Relaxed structures from a DFT study of MoCl5 adsorbed on diamond(100)-(2×1), with one H on each dimer atom

They can include metastable forms and reference structures, such as a clean host or a free molecule. Learned potentials proposed many of the starting structures, and made any amorphous part.

A slab (C128Cl5H32Mo, net moment 1 μB), relaxed in r2SCAN+rVV10 with the first 64 atoms held:
166
Lattice="10.0616 0 0 0 10.0616 0 0 0 29" pbc="T T F"
H 0 0.053 5.001
H 2.515 0.054 5
H 5.031 0.055 5
H 7.546 0.054 5
H 0 2.539 5.028
H 2.516 2.54 5.028
H 5.031 2.541 5.029
H 7.546 2.54 5.028
H 0 5.085 5
H 2.516 5.085 5
H 5.031 5.085 5.001
H 7.546 5.085 5
H 0 7.57 5.028
H 2.517 7.57 5.029
H 5.031 7.57 5.028
H 7.545 7.57 5.029
C 0 0.473 6.012
C 2.515 0.473 6.011
C 5.031 0.474 6.012
C 7.546 0.473 6.011
C 0 2.096 6.029
C 2.515 2.097 6.029
C 5.031 2.097 6.03
C 7.546 2.097 6.029
C 0 5.504 6.012
C 2.515 5.504 6.012
C 5.031 5.504 6.012
C 7.546 5.504 6.012
C 0 7.127 6.03
C 2.516 7.127 6.03
C 5.031 7.127 6.029
C 7.546 7.127 6.03
C 1.258 0.11 6.818
C 3.773 0.11 6.818
C 6.288 0.11 6.818
C 8.804 0.11 6.818
C 1.258 2.446 6.843
C 3.773 2.446 6.844
C 6.289 2.446 6.844
C 8.804 2.446 6.843
C 1.258 5.141 6.818
C 3.773 5.141 6.819
C 6.288 5.141 6.819
C 8.804 5.141 6.818
C 1.258 7.477 6.843
C 3.774 7.477 6.843
C 6.288 7.477 6.843
C 8.804 7.477 6.843
C 1.258 3.808 7.638
C 3.773 3.808 7.638
C 6.289 3.808 7.638
C 8.804 3.808 7.638
C 1.258 8.839 7.638
C 3.773 8.839 7.638
C 6.288 8.839 7.638
C 8.804 8.839 7.638
C 1.258 1.258 7.823
C 3.773 1.258 7.823
C 6.288 1.258 7.823
C 8.804 1.258 7.823
C 1.258 6.289 7.823
C 3.773 6.289 7.824
C 6.288 6.289 7.824
C 8.804 6.289 7.823
C 0 3.808 8.562
C 2.516 3.808 8.563
C 5.031 3.808 8.563
C 7.546 3.808 8.562
C 0 8.839 8.562
C 2.516 8.839 8.563
C 5.03 8.839 8.563
C 7.546 8.839 8.562
C 0 1.259 8.674
C 2.516 1.259 8.674
C 5.03 1.259 8.674
C 7.546 1.259 8.674
C 0 6.29 8.674
C 2.515 6.29 8.675
C 5.03 6.29 8.675
C 7.546 6.29 8.674
C 0 2.556 9.454
C 2.516 2.556 9.454
C 5.03 2.556 9.454
C 7.546 2.556 9.454
C 0 7.587 9.455
C 2.515 7.587 9.455
C 5.031 7.587 9.455
C 7.546 7.587 9.455
C 0 0.008 9.567
C 2.515 0.008 9.568
C 5.031 0.008 9.568
C 7.546 0.008 9.567
C 0 5.039 9.568
C 2.515 5.039 9.568
C 5.031 5.039 9.568
C 7.546 5.039 9.568
C 1.259 2.557 10.303
C 3.773 2.557 10.306
C 6.288 2.557 10.303
C 8.804 2.557 10.304
C 1.258 7.588 10.306
C 3.773 7.588 10.306
C 6.289 7.588 10.306
C 8.804 7.588 10.306
C 1.258 0.008 10.492
C 3.773 0.008 10.493
C 6.288 0.008 10.492
C 8.804 0.008 10.492
C 1.258 5.038 10.493
C 3.773 5.039 10.494
C 6.288 5.038 10.493
C 8.804 5.038 10.493
C 1.258 1.372 11.284
C 3.773 1.371 11.288
C 6.288 1.372 11.284
C 8.804 1.371 11.285
C 1.258 3.705 11.308
C 3.773 3.706 11.311
C 6.288 3.705 11.308
C 8.804 3.705 11.309
C 1.257 6.402 11.287
C 3.773 6.402 11.287
C 6.289 6.402 11.287
C 8.804 6.402 11.287
C 1.257 8.737 11.31
C 3.773 8.737 11.311
C 6.289 8.737 11.31
C 8.804 8.737 11.31
C 0.001 1.721 12.098
C 2.515 1.721 12.101
C 5.032 1.721 12.101
C 7.545 1.721 12.098
C 0.001 3.342 12.115
C 2.515 3.343 12.117
C 5.032 3.343 12.117
C 7.545 3.343 12.115
C 0 6.752 12.101
C 2.515 6.752 12.101
C 5.031 6.752 12.101
C 7.546 6.752 12.101
C 0 8.375 12.118
C 2.515 8.375 12.118
C 5.031 8.375 12.118
C 7.546 8.374 12.118
H 0.008 1.28 13.098
H 2.51 1.285 13.104
H 5.036 1.286 13.104
H 7.538 1.281 13.097
H 0.008 3.763 13.123
H 2.51 3.758 13.129
H 5.036 3.758 13.129
H 7.538 3.763 13.123
H -0.001 6.309 13.102
H 2.514 6.311 13.102
H 5.032 6.311 13.102
H 7.547 6.309 13.102
H 0 8.797 13.127
H 2.514 8.796 13.127
H 5.032 8.796 13.127
H 7.547 8.796 13.127
Cl 8.754 0.354 15.412
Cl 8.829 4.581 15.457
Cl 1.024 2.421 15.911
Cl 6.497 2.503 15.909
Mo 8.791 2.459 16.289
Cl 8.789 2.435 18.488

A slab (C128Cl5H32Mo, net moment 1 μB), relaxed in r2SCAN+rVV10 with the first 64 atoms held:
166
Lattice="10.0616 0 0 0 10.0616 0 0 0 29" pbc="T T F"
H 0 0.053 5.001
H 2.515 0.054 5
H 5.031 0.055 5
H 7.546 0.054 5
H 0 2.539 5.028
H 2.516 2.54 5.028
H 5.031 2.541 5.029
H 7.546 2.54 5.028
H 0 5.085 5
H 2.516 5.085 5
H 5.031 5.085 5.001
H 7.546 5.085 5
H 0 7.57 5.028
H 2.517 7.57 5.029
H 5.031 7.57 5.028
H 7.545 7.57 5.029
C 0 0.473 6.012
C 2.515 0.473 6.011
C 5.031 0.474 6.012
C 7.546 0.473 6.011
C 0 2.096 6.029
C 2.515 2.097 6.029
C 5.031 2.097 6.03
C 7.546 2.097 6.029
C 0 5.504 6.012
C 2.515 5.504 6.012
C 5.031 5.504 6.012
C 7.546 5.504 6.012
C 0 7.127 6.03
C 2.516 7.127 6.03
C 5.031 7.127 6.029
C 7.546 7.127 6.03
C 1.258 0.11 6.818
C 3.773 0.11 6.818
C 6.288 0.11 6.818
C 8.804 0.11 6.818
C 1.258 2.446 6.843
C 3.773 2.446 6.844
C 6.289 2.446 6.844
C 8.804 2.446 6.843
C 1.258 5.141 6.818
C 3.773 5.141 6.819
C 6.288 5.141 6.819
C 8.804 5.141 6.818
C 1.258 7.477 6.843
C 3.774 7.477 6.843
C 6.288 7.477 6.843
C 8.804 7.477 6.843
C 1.258 3.808 7.638
C 3.773 3.808 7.638
C 6.289 3.808 7.638
C 8.804 3.808 7.638
C 1.258 8.839 7.638
C 3.773 8.839 7.638
C 6.288 8.839 7.638
C 8.804 8.839 7.638
C 1.258 1.258 7.823
C 3.773 1.258 7.823
C 6.288 1.258 7.823
C 8.804 1.258 7.823
C 1.258 6.289 7.823
C 3.773 6.289 7.824
C 6.288 6.289 7.824
C 8.804 6.289 7.823
C 0 3.808 8.563
C 2.516 3.808 8.563
C 5.031 3.808 8.563
C 7.547 3.808 8.563
C 0 8.839 8.563
C 2.515 8.839 8.563
C 5.031 8.839 8.563
C 7.546 8.839 8.563
C 0 1.259 8.674
C 2.515 1.259 8.674
C 5.031 1.259 8.674
C 7.546 1.259 8.674
C 0 6.29 8.674
C 2.515 6.291 8.674
C 5.031 6.291 8.675
C 7.546 6.291 8.674
C 0 2.556 9.455
C 2.515 2.556 9.455
C 5.031 2.556 9.455
C 7.546 2.556 9.454
C 0 7.586 9.455
C 2.515 7.587 9.455
C 5.031 7.587 9.455
C 7.546 7.587 9.455
C 0 0.008 9.568
C 2.515 0.008 9.568
C 5.031 0.008 9.568
C 7.546 0.008 9.568
C 0 5.039 9.568
C 2.515 5.039 9.568
C 5.031 5.039 9.568
C 7.546 5.039 9.568
C 1.258 2.556 10.305
C 3.773 2.556 10.306
C 6.289 2.557 10.305
C 8.804 2.556 10.305
C 1.258 7.588 10.305
C 3.773 7.588 10.305
C 6.289 7.588 10.306
C 8.804 7.587 10.306
C 1.258 0.008 10.493
C 3.773 0.008 10.493
C 6.289 0.008 10.493
C 8.804 0.008 10.493
C 1.258 5.039 10.493
C 3.773 5.039 10.493
C 6.289 5.039 10.493
C 8.804 5.039 10.493
C 1.258 1.371 11.287
C 3.773 1.371 11.287
C 6.289 1.371 11.287
C 8.804 1.371 11.287
C 1.258 3.706 11.309
C 3.772 3.707 11.31
C 6.289 3.706 11.31
C 8.804 3.706 11.309
C 1.257 6.402 11.286
C 3.773 6.402 11.286
C 6.289 6.402 11.287
C 8.804 6.402 11.287
C 1.258 8.737 11.31
C 3.773 8.736 11.31
C 6.289 8.737 11.311
C 8.804 8.736 11.31
C 0 1.723 12.101
C 2.515 1.723 12.102
C 5.031 1.722 12.101
C 7.546 1.722 12.101
C 0 3.345 12.115
C 2.514 3.345 12.118
C 5.031 3.344 12.116
C 7.547 3.344 12.116
C 0 6.751 12.102
C 2.515 6.751 12.1
C 5.031 6.752 12.1
C 7.546 6.751 12.101
C 0 8.373 12.116
C 2.516 8.373 12.117
C 5.03 8.374 12.118
C 7.547 8.374 12.117
H 0.002 1.286 13.104
H 2.514 1.285 13.104
H 5.03 1.284 13.103
H 7.547 1.283 13.102
H 0.004 3.768 13.121
H 2.51 3.766 13.127
H 5.029 3.764 13.124
H 7.549 3.765 13.126
H 0.004 6.312 13.104
H 2.512 6.307 13.098
H 5.03 6.313 13.101
H 7.548 6.312 13.103
H -0.001 8.793 13.126
H 2.517 8.792 13.126
H 5.029 8.791 13.129
H 7.548 8.792 13.128
Cl 4.018 5.021 15.442
Cl 0.839 4.623 15.537
Cl 1.261 7.799 15.556
Mo 2.366 6.099 16.544
Cl 3.927 7.613 17.338
Cl 1.772 5.442 18.579

A slab (C128Cl5H32Mo, net moment 1 μB), relaxed in r2SCAN+rVV10 with the first 64 atoms held:
166
Lattice="10.0616 0 0 0 10.0616 0 0 0 29" pbc="T T F"
H 0 0.053 5.001
H 2.515 0.054 5
H 5.031 0.055 5
H 7.546 0.054 5
H 0 2.539 5.028
H 2.516 2.54 5.028
H 5.031 2.541 5.029
H 7.546 2.54 5.028
H 0 5.085 5
H 2.516 5.085 5
H 5.031 5.085 5.001
H 7.546 5.085 5
H 0 7.57 5.028
H 2.517 7.57 5.029
H 5.031 7.57 5.028
H 7.545 7.57 5.029
C 0 0.473 6.012
C 2.515 0.473 6.011
C 5.031 0.474 6.012
C 7.546 0.473 6.011
C 0 2.096 6.029
C 2.515 2.097 6.029
C 5.031 2.097 6.03
C 7.546 2.097 6.029
C 0 5.504 6.012
C 2.515 5.504 6.012
C 5.031 5.504 6.012
C 7.546 5.504 6.012
C 0 7.127 6.03
C 2.516 7.127 6.03
C 5.031 7.127 6.029
C 7.546 7.127 6.03
C 1.258 0.11 6.818
C 3.773 0.11 6.818
C 6.288 0.11 6.818
C 8.804 0.11 6.818
C 1.258 2.446 6.843
C 3.773 2.446 6.844
C 6.289 2.446 6.844
C 8.804 2.446 6.843
C 1.258 5.141 6.818
C 3.773 5.141 6.819
C 6.288 5.141 6.819
C 8.804 5.141 6.818
C 1.258 7.477 6.843
C 3.774 7.477 6.843
C 6.288 7.477 6.843
C 8.804 7.477 6.843
C 1.258 3.808 7.638
C 3.773 3.808 7.638
C 6.289 3.808 7.638
C 8.804 3.808 7.638
C 1.258 8.839 7.638
C 3.773 8.839 7.638
C 6.288 8.839 7.638
C 8.804 8.839 7.638
C 1.258 1.258 7.823
C 3.773 1.258 7.823
C 6.288 1.258 7.823
C 8.804 1.258 7.823
C 1.258 6.289 7.823
C 3.773 6.289 7.824
C 6.288 6.289 7.824
C 8.804 6.289 7.823
C 0 3.808 8.563
C 2.515 3.808 8.563
C 5.031 3.808 8.563
C 7.546 3.808 8.563
C 0 8.839 8.563
C 2.515 8.839 8.563
C 5.031 8.839 8.563
C 7.546 8.839 8.563
C 0 1.259 8.674
C 2.515 1.259 8.674
C 5.031 1.259 8.674
C 7.546 1.259 8.674
C 0 6.291 8.674
C 2.515 6.291 8.675
C 5.031 6.291 8.675
C 7.546 6.291 8.675
C 0 2.556 9.455
C 2.515 2.556 9.454
C 5.031 2.556 9.454
C 7.546 2.556 9.455
C 0 7.587 9.455
C 2.515 7.587 9.455
C 5.031 7.587 9.456
C 7.546 7.587 9.455
C 0 0.008 9.568
C 2.515 0.008 9.568
C 5.031 0.008 9.568
C 7.546 0.008 9.568
C 0 5.039 9.568
C 2.515 5.039 9.568
C 5.031 5.039 9.568
C 7.546 5.039 9.568
C 1.257 2.556 10.304
C 3.773 2.556 10.303
C 6.289 2.556 10.304
C 8.804 2.557 10.306
C 1.258 7.588 10.306
C 3.773 7.588 10.306
C 6.288 7.588 10.306
C 8.804 7.588 10.306
C 1.258 0.008 10.493
C 3.773 0.008 10.493
C 6.288 0.008 10.493
C 8.804 0.008 10.493
C 1.258 5.039 10.493
C 3.773 5.039 10.493
C 6.288 5.039 10.493
C 8.804 5.039 10.493
C 1.258 1.371 11.286
C 3.773 1.371 11.284
C 6.288 1.371 11.286
C 8.804 1.371 11.288
C 1.259 3.706 11.309
C 3.773 3.706 11.308
C 6.288 3.706 11.309
C 8.804 3.706 11.311
C 1.258 6.402 11.287
C 3.773 6.402 11.287
C 6.288 6.402 11.287
C 8.804 6.402 11.288
C 1.258 8.737 11.311
C 3.773 8.737 11.311
C 6.288 8.737 11.311
C 8.804 8.737 11.311
C 0.001 1.722 12.101
C 2.517 1.722 12.098
C 5.03 1.722 12.098
C 7.545 1.722 12.101
C 0.001 3.344 12.117
C 2.516 3.344 12.114
C 5.03 3.344 12.115
C 7.545 3.344 12.117
C 0.001 6.751 12.101
C 2.515 6.751 12.102
C 5.031 6.751 12.102
C 7.546 6.751 12.101
C 0 8.374 12.118
C 2.515 8.373 12.119
C 5.031 8.373 12.119
C 7.546 8.374 12.118
H 0.003 1.283 13.103
H 2.518 1.283 13.099
H 5.029 1.282 13.098
H 7.543 1.283 13.103
H 0.006 3.763 13.127
H 2.52 3.769 13.122
H 5.026 3.767 13.123
H 7.541 3.763 13.128
H 0.003 6.311 13.103
H 2.518 6.308 13.101
H 5.028 6.308 13.102
H 7.544 6.311 13.103
H 0.001 8.793 13.128
H 2.516 8.792 13.129
H 5.03 8.792 13.129
H 7.545 8.793 13.128
Cl 3.736 5.002 15.373
Cl 5.639 2.433 15.649
Cl 1.748 2.492 15.616
Mo 3.693 3.011 16.635
Cl 3.653 0.971 17.719
Cl 3.696 4.157 18.538
